Relaxed point defects in Sr4HfO6 (R-3c)

Each is one defect in a periodic cell, named by the atoms that it adds and removes. Nearby atoms may have rearranged, and its site needn't be the most stable one. Unless it was free, the lattice is the bulk crystal's, which may come from another functional.

One interstitial Ni atom (Hf16NiO96Sr64), relaxed in r2SCAN:
177
Lattice="9.9244 5.7299 8.0803 -9.9244 5.7299 8.0803 0 -11.4597 8.0803" pbc="T T T"
Sr 0.152 -0.26 3.038
O -0.598 1.507 4.781
O -1.056 -1.39 4.93
O 1.703 -0.262 4.965
Sr -3.165 0.188 5.033
Sr 1.778 2.646 5.05
O -3.218 3.078 5.208
O 4.318 1.302 5.265
O -1.049 -4.45 5.354
Sr 1.19 -2.958 5.548
Hf -0.018 0.024 6.082
O 1.048 4.394 6.849
O 3.229 -3.121 6.93
O -4.307 -1.317 6.862
Sr -4.825 2.836 7.026
Sr -0.049 -5.866 7.109
Sr -1.831 -2.677 7.128
Sr 3.177 -0.189 7.093
Sr -1.357 2.879 7.077
Sr 4.968 2.862 7.071
O -1.718 0.288 7.29
O 0.999 1.392 7.31
O 0.589 -1.527 7.427
Hf -0.003 -11.441 8.07
Hf 4.952 -2.874 8.085
Sr -7.97 3.192 8.645
O -5.894 1.509 8.802
O -5.519 4.427 8.768
O -1.067 -7.128 8.933
O 1.677 -6.018 8.893
O -0.628 -4.198 8.856
O 3.901 1.53 8.88
O -3.19 2.634 8.891
O 6.639 2.62 8.88
O 4.326 4.438 8.875
Sr 1.419 -8.626 9.111
Sr -3.188 -5.555 9.102
Sr -3.548 -0.008 9.073
Sr 6.375 -0.015 9.104
Sr -0.042 0.066 9.117
Sr 1.779 3.09 9.102
Sr -3.161 5.534 9.078
Sr 6.75 5.512 9.094
Sr 1.765 -3.054 9.175
O 9.298 4.127 9.191
O -8.187 5.937 9.228
O 4.317 -4.452 9.324
O -3.272 -2.659 9.303
O -5.995 -1.557 9.313
O 3.933 -1.517 9.33
O -0.619 4.168 9.305
O 1.701 5.965 9.302
O -0.992 -10.184 9.366
Hf -0.005 -5.751 10.117
Hf -4.89 2.865 10.053
Hf 4.954 2.864 10.099
O 3.279 -8.813 10.897
O -4.332 -7.013 10.885
O 1.023 -1.332 10.904
O 8.203 -0.309 10.92
O -1.704 -0.218 10.922
O -9.6 1.545 10.885
O 0.646 1.591 10.93
O -3.932 7.244 10.891
O 5.999 7.242 10.859
Sr -1.715 -8.487 11.11
Sr 3.183 -5.95 11.115
Sr -4.927 -2.931 11.111
Sr -1.406 -2.865 11.117
Sr 4.963 -2.875 11.113
Sr -6.638 0.038 11.105
Sr 3.181 0.205 11.117
Sr 8.099 2.638 11.141
Sr -1.759 2.676 11.132
Sr 0.011 5.73 11.105
Sr 3.565 5.729 11.104
Sr -6.33 5.769 11.075
Ni -8.08 2.46 11.152
O -6.516 3.349 11.242
O -1.682 -5.47 11.331
O 1.045 -4.386 11.323
O -4.368 1.297 11.329
O 5.601 1.291 11.327
O 3.278 3.101 11.328
O -3.868 4.199 11.312
O 6.002 4.209 11.325
O 0.644 -7.306 11.358
Hf -4.939 -8.6 12.099
Hf 4.969 -8.59 12.124
Hf -0.007 0.004 12.136
Hf 9.898 -0.06 12.158
O -5.994 -4.221 12.92
O 3.895 -4.208 12.917
O -3.257 -3.121 12.917
O 6.627 -3.131 12.914
O -5.569 -1.313 12.906
O 4.318 -1.294 12.916
O -1.037 4.389 12.911
O 1.694 5.486 12.901
O -0.632 7.304 12.897
Sr -3.519 -5.745 13.119
Sr 0.005 -5.719 13.135
Sr 6.366 -5.733 13.126
Sr -8.145 -2.668 13.15
Sr 1.772 -2.65 13.141
Sr -3.2 -0.18 13.135
Sr 6.721 -0.229 13.138
Sr -5.071 2.879 13.119
Sr 1.412 2.867 13.135
Sr 4.956 2.86 13.131
Sr -3.19 5.921 13.126
Sr 1.768 8.399 13.058
O 3.937 -7.244 13.349
O 9.228 -1.642 13.329
O 4.36 7.001 13.321
O -3.271 8.825 13.343
O -5.962 -7.275 13.357
O -0.646 -1.574 13.355
O -8.285 0.108 13.417
O 1.684 0.222 13.354
O -1.044 1.349 13.366
Hf -4.934 -2.868 14.141
Hf 4.95 -2.875 14.137
Hf 0.006 5.73 14.128
O 1.04 10.168 14.817
O -1.673 -5.96 14.939
O 8.228 -5.908 14.92
O -9.309 -4.108 14.935
O 0.652 -4.146 14.934
O -3.961 1.525 14.915
O 5.979 1.498 14.933
O 3.27 2.635 14.936
O -4.35 4.43 14.93
Sr -6.687 -5.492 15.1
Sr 3.194 -5.529 15.149
Sr 8.114 -3.12 15.142
Sr 3.542 -0.008 15.148
Sr -1.784 3.073 15.141
Sr 3.212 5.522 15.118
Sr -1.419 8.599 15.142
Sr -1.768 -3.069 15.15
Sr -6.393 -0.026 15.183
Sr 0 0 15.154
O 1.076 7.078 15.313
O -4.288 -4.429 15.367
O 5.588 -4.448 15.367
O -6.628 -2.657 15.362
O 3.27 -2.624 15.364
O -3.91 -1.517 15.362
O 6.014 -1.54 15.358
O 0.638 4.161 15.36
O -1.682 5.97 15.354
Hf 0.017 -5.72 16.161
Hf 4.949 2.838 16.16
O -1.05 -1.339 16.95
O -0.636 1.581 16.944
O 1.683 -0.243 16.951
Sr -4.953 -2.86 17.169
Sr 1.413 -2.859 17.162
Sr 4.955 -2.865 17.162
Sr -3.19 0.21 17.169
Sr 1.759 2.663 17.166
Sr -0.003 5.752 17.166
O -1.021 -4.374 17.385
O 4.318 1.264 17.383
O -3.282 3.068 17.373
Hf -0.003 0.002 18.171
O 3.278 -3.086 18.973
O -4.309 -1.295 18.973
O 1.053 4.407 18.972
Sr -1.768 -2.655 19.188
Sr 3.183 -0.22 19.184
Sr -1.436 2.853 19.178
O 0.634 -1.567 19.397
O -1.697 0.235 19.382
O 1.05 1.35 19.385
Sr -0.024 0.051 21.193

One interstitial Ni atom (Hf16NiO96Sr64, charge +1, atomic moments summing to 1 μB), loosely relaxed in r2SCAN:
177
Lattice="9.9244 5.7299 8.0803 -9.9244 5.7299 8.0803 0 -11.4597 8.0803" pbc="T T T"
Sr 0.105 -0.194 3.03
O -0.604 1.512 4.786
O -1.053 -1.399 4.913
O 1.689 -0.307 4.933
Sr -3.173 0.189 5.032
Sr 1.778 2.658 5.053
O -3.229 3.071 5.22
O -1.046 -4.452 5.343
O 4.312 1.297 5.264
Sr 1.195 -2.961 5.6
Hf -0.018 0.017 6.076
O 1.037 4.388 6.848
O 3.245 -3.11 6.922
O -4.317 -1.312 6.871
Sr -4.844 2.822 7.024
Sr -0.028 -5.859 7.116
Sr -1.843 -2.681 7.13
Sr 3.181 -0.192 7.085
Sr -1.359 2.878 7.066
Sr 4.961 2.863 7.071
O -1.713 0.276 7.285
O 1.015 1.374 7.291
O 0.583 -1.539 7.426
Hf 4.956 -2.868 8.103
Sr -7.961 3.211 8.538
O -0.621 -4.199 8.849
O -5.958 1.521 8.848
O -5.549 4.408 8.8
O -1.061 -7.125 8.922
O 1.682 -6.013 8.894
O 3.906 1.528 8.879
O -3.214 2.614 8.892
O 6.64 2.628 8.88
O 4.32 4.439 8.874
Sr 1.416 -8.621 9.109
Sr -3.187 -5.553 9.097
Sr -3.54 -0.032 9.078
Sr 6.368 -0.002 9.097
Sr -0.032 0.065 9.116
Sr 1.775 3.09 9.098
Sr 6.726 5.516 9.085
Sr -3.165 5.551 9.076
Sr 1.772 -3.054 9.193
O 9.344 4.107 9.2
O -8.192 5.93 9.231
O 4.319 -4.447 9.328
O -3.27 -2.663 9.299
O -5.99 -1.559 9.33
O 3.929 -1.516 9.333
O -0.635 4.162 9.302
O 1.69 5.962 9.3
O -1.007 -10.183 9.356
Hf -4.869 2.856 10.048
Hf -0.006 -5.748 10.12
Hf 4.95 2.866 10.097
O 3.271 -8.828 10.897
O -4.334 -7.014 10.892
O 1.025 -1.332 10.908
O 8.228 -0.255 10.908
O -1.704 -0.213 10.915
O -9.514 1.582 10.903
O 0.646 1.594 10.925
O -3.942 7.242 10.888
O 5.99 7.241 10.862
Sr -1.735 -8.464 11.109
Sr 3.183 -5.945 11.119
Sr -4.916 -2.952 11.11
Sr -1.4 -2.862 11.116
Sr 4.96 -2.871 11.123
Sr -6.636 0.027 11.111
Sr 3.182 0.211 11.117
Ni -8.12 2.596 11.109
Sr 8.081 2.635 11.139
Sr -1.741 2.672 11.134
Sr 0.001 5.726 11.098
Sr 3.552 5.728 11.099
Sr -6.331 5.775 11.081
O -1.685 -5.473 11.327
O 1.042 -4.385 11.326
O -4.382 1.298 11.335
O 5.603 1.297 11.331
O 3.276 3.106 11.325
O -6.546 3.295 11.322
O -3.894 4.195 11.311
O 6.012 4.204 11.324
O 0.641 -7.307 11.354
Hf 4.962 -8.588 12.124
Hf -0.005 0.006 12.134
Hf 9.877 -0.089 12.173
O -6.001 -4.225 12.92
O 3.899 -4.208 12.92
O -3.253 -3.12 12.922
O 6.632 -3.116 12.917
O -5.573 -1.32 12.891
O 4.312 -1.293 12.919
O -1.048 4.389 12.912
O 1.684 5.48 12.896
O -0.644 7.302 12.887
Sr 1.752 8.398 13.026
Sr -3.526 -5.749 13.123
Sr -0.001 -5.719 13.136
Sr 6.357 -5.727 13.123
Sr -8.133 -2.684 13.141
Sr -3.189 -0.189 13.134
Sr 6.691 -0.215 13.144
Sr 1.412 2.863 13.13
Sr 4.947 2.869 13.131
Sr -3.189 5.939 13.126
Sr 1.766 -2.652 13.151
Sr -4.997 2.88 13.15
O 3.928 -7.246 13.349
O 9.256 -1.641 13.328
O 4.353 6.996 13.321
O -3.28 8.822 13.342
O -5.972 -7.286 13.37
O -0.651 -1.567 13.354
O -8.269 0.182 13.37
O 1.68 0.225 13.354
O -1.047 1.354 13.359
Hf -4.931 -2.869 14.137
Hf 4.948 -2.873 14.141
Hf -0.002 5.732 14.118
O 1.035 10.182 14.79
O -1.682 -5.963 14.938
O 8.221 -5.921 14.929
O -9.307 -4.113 14.935
O 0.644 -4.15 14.935
O -3.95 1.522 14.935
O 5.972 1.502 14.927
O 3.261 2.647 14.942
O -4.333 4.436 14.946
Sr -6.686 -5.477 15.089
Sr 3.186 -5.524 15.149
Sr -1.766 -3.067 15.149
Sr 3.533 -0.007 15.148
Sr 3.197 5.518 15.115
Sr -1.428 8.603 15.134
Sr 8.108 -3.117 15.152
Sr -6.383 -0.015 15.183
Sr -0.007 0.006 15.151
Sr -1.779 3.076 15.15
O -6.634 -2.648 15.349
O 1.069 7.09 15.298
O -4.303 -4.432 15.37
O 5.588 -4.444 15.369
O 3.269 -2.621 15.364
O -3.92 -1.513 15.356
O 6.013 -1.536 15.359
O 0.637 4.176 15.365
O -1.682 5.977 15.355
Hf 9.915 -5.709 16.143
Hf 0.009 -5.724 16.158
Hf 4.943 2.833 16.162
O -1.053 -1.337 16.946
O 1.675 -0.239 16.948
O -0.64 1.587 16.944
Sr -0.004 5.768 17.15
Sr -4.963 -2.856 17.168
Sr 1.41 -2.858 17.151
Sr 4.95 -2.86 17.162
Sr -3.19 0.204 17.171
Sr 1.752 2.666 17.168
O -1.03 -4.375 17.382
O 4.313 1.258 17.377
O -3.281 3.083 17.389
Hf -0.008 0.002 18.166
O 3.271 -3.082 18.972
O -4.32 -1.296 18.973
O 1.053 4.438 18.962
Sr -1.779 -2.654 19.181
Sr 3.174 -0.222 19.181
Sr -1.447 2.84 19.164
O 0.623 -1.563 19.391
O -1.708 0.243 19.375
O 1.041 1.36 19.382
Hf 4.977 -2.871 20.179
Sr -0.045 0.059 21.183
